Relaxed crystal structures

CsTi2O3F3 (I41), relaxed in r2SCAN:
{"group": "I4_1", "cell": {"a": 7.279, "c": 10.274}, "sites": [["Cs", "4a", 0, 0, 0.5], ["Ti", "8b", 0.0222, 0.2353, 0.1201], ["O", "4a", 0, 0, 0.1801], ["O", "8b", 0.1854, 0.1884, -0.0102], ["F", "4a", 0, 0, 0.8028], ["F", "8b", 0.8124, 0.1938, -0.0118]]}

TiOF2 (R-3), relaxed in r2SCAN:
{"group": "R-3", "cell": {"a": 13.295, "c": 8.221}, "sites": [["Ti", "18f", 0.059, 0.2954, 0.4541], ["O", "18f", 0.0016, 0.3597, 0.3125], ["F", "18f", 0.1424, 0.2155, 0.5557], ["F", "18f", 0.2141, 0.4187, 0.4225]]}

TiOF2 (R-3), relaxed in PBEsol:
{"group": "R-3", "cell": {"a": 13.294, "c": 8.211}, "sites": [["Ti", "18f", 0.0589, 0.2949, 0.4528], ["O", "18f", 0.002, 0.3592, 0.3108], ["F", "18f", 0.1422, 0.2153, 0.5565], ["F", "18f", 0.2135, 0.4188, 0.4229]]}

TiOF2 (P3121), relaxed in PBEsol:
{"group": "P3_121", "cell": {"a": 5.41, "c": 6.55}, "sites": [["Ti", "3a", 0.3018, 0, "1/3"], ["O", "3b", 0.8243, 0, "5/6"], ["F", "6c", 0.6832, 0.1853, 0.4869]]}

LiTiOF3 (Cc), relaxed in r2SCAN:
{"group": "Cc", "cell": {"a": 5.982, "b": 9.681, "c": 9.421, "beta": 89.64}, "sites": [["Ti", "4a", 0.36, 0.9255, 0.155], ["Ti", "4a", 0.6164, 0.1729, 0.3574], ["Li", "4a", 0.8644, 0.9077, 0.1414], ["Li", "4a", 0.1093, 0.1611, 0.3683], ["O", "4a", 0.3856, 0.0721, 0.2648], ["O", "4a", 0.1362, 0.8199, 0.2462], ["F", "4a", 0.8429, 0.065, 0.2728], ["F", "4a", 0.5932, 0.8191, 0.2359], ["F", "4a", 0.1368, 0.9822, 0.0297], ["F", "4a", 0.5966, 0.9817, 0.0208], ["F", "4a", 0.3835, 0.7663, 0.9863], ["F", "4a", 0.8485, 0.7742, 0.9828]]}

NaTiOF3 (Cc), relaxed in r2SCAN:
{"group": "Cc", "cell": {"a": 6.577, "b": 9.345, "c": 10.29, "beta": 87.87}, "sites": [["Ti", "4a", 0.362, 0.9237, 0.155], ["Ti", "4a", 0.6055, 0.1739, 0.3583], ["Na", "4a", 0.8572, 0.8986, 0.1383], ["Na", "4a", 0.1009, 0.1483, 0.3705], ["O", "4a", 0.4018, 0.0648, 0.2623], ["O", "4a", 0.1523, 0.8118, 0.2432], ["F", "4a", 0.8052, 0.0427, 0.3006], ["F", "4a", 0.5602, 0.7963, 0.2086], ["F", "4a", 0.1546, 0.9839, 0.0478], ["F", "4a", 0.5643, 0.9793, 0.0212], ["F", "4a", 0.3867, 0.7547, 0.9646], ["F", "4a", 0.8096, 0.7631, 0.9685]]}

LiTiOF3 (P1), relaxed in r2SCAN:
{"group": "P1", "cell": {"a": 7.39, "b": 7.381, "c": 5.982, "alpha": 78.12, "beta": 77.98, "gamma": 87.54}, "sites": [["Ti", "1a", 0.697, 0.023, 0.055], ["Ti", "1a", 0.0257, 0.287, 0.1623], ["Ti", "1a", 0.2932, 0.9586, 0.4276], ["Ti", "1a", 0.9616, 0.6903, 0.8226], ["Li", "1a", 0.6723, 0.007, 0.5704], ["Li", "1a", 0.0085, 0.3098, 0.6533], ["Li", "1a", 0.311, 0.9706, 0.9145], ["Li", "1a", 0.9719, 0.6712, 0.3287], ["O", "1a", 0.8743, 0.1897, 0.9922], ["O", "1a", 0.1932, 0.1091, 0.183], ["O", "1a", 0.1167, 0.7881, 0.5345], ["O", "1a", 0.7922, 0.8666, 0.846], ["F", "1a", 0.8666, 0.1986, 0.4521], ["F", "1a", 0.2017, 0.1154, 0.6384], ["F", "1a", 0.1123, 0.7789, 0.9986], ["F", "1a", 0.7815, 0.8695, 0.3092], ["F", "1a", 0.4464, 0.8492, 0.1865], ["F", "1a", 0.4421, 0.8627, 0.6473], ["F", "1a", 0.5356, 0.1278, 0.3036], ["F", "1a", 0.5478, 0.1256, 0.8441], ["F", "1a", 0.8548, 0.5317, 0.1241], ["F", "1a", 0.8577, 0.5433, 0.6621], ["F", "1a", 0.1337, 0.4428, 0.8649], ["F", "1a", 0.12, 0.4389, 0.3306]]}

TiOF2 (R-3), relaxed in r2SCAN:
{"group": "R-3", "cell": {"a": 13.575, "c": 7.905}, "sites": [["Ti", "18f", 0.0529, 0.2593, 0.4409], ["O", "18f", 0.1325, 0.2129, 0.573], ["F", "18f", 0.007, 0.3511, 0.2857], ["F", "18f", 0.2077, 0.4172, 0.4259]]}

TiOF2 (I41), relaxed in r2SCAN:
{"group": "I4_1", "cell": {"a": 8.298, "c": 8.642}, "sites": [["Ti", "8b", 0.1478, 0.1196, 0], ["O", "8b", 0.1292, 0.1405, 0.2089], ["F", "8b", 0.124, 0.3509, 0.0109], ["F", "8b", 0.899, 0.1052, 0.98]]}

NaTiF4 (Pbcn), relaxed in r2SCAN:
{"group": "Pbcn", "cell": {"a": 4.889, "b": 5.795, "c": 11.104}, "sites": [["Ti", "4a", 0, 0, 0], ["Na", "4c", 0, 0.3185, 0.25], ["F", "8d", 0.2427, 0.2553, 0.0673], ["F", "8d", 0.8062, 1.0169, 0.1464]]}

LiTiOF3 (P21), relaxed in r2SCAN:
{"group": "P2_1", "cell": {"a": 5.485, "b": 4.688, "c": 5.475, "beta": 113.76}, "sites": [["Ti", "2a", -0.005, 0.008, 0.7781], ["Li", "2a", 0.5065, -0.0056, 0.2513], ["O", "2a", 0.8667, 0.2892, 0.9187], ["F", "2a", 0.1289, 0.7027, 0.5817], ["F", "2a", 0.3331, 0.3165, 0.3848], ["F", "2a", 0.6672, 0.6768, 0.1259]]}

LiTiOF3 (Pna21), relaxed in r2SCAN:
{"group": "Pna2_1", "cell": {"a": 10.083, "b": 5.523, "c": 4.587}, "sites": [["Ti", "4a", -0.0023, 0.7811, 0], ["Li", "4a", 0.2539, 0.0545, 0.0068], ["O", "4a", 0.0735, 0.0094, 0.2383], ["F", "4a", 0.928, 0.489, 0.7778], ["F", "4a", 0.1584, 0.7518, 0.7946], ["F", "4a", 0.8417, 0.7381, 0.2187]]}
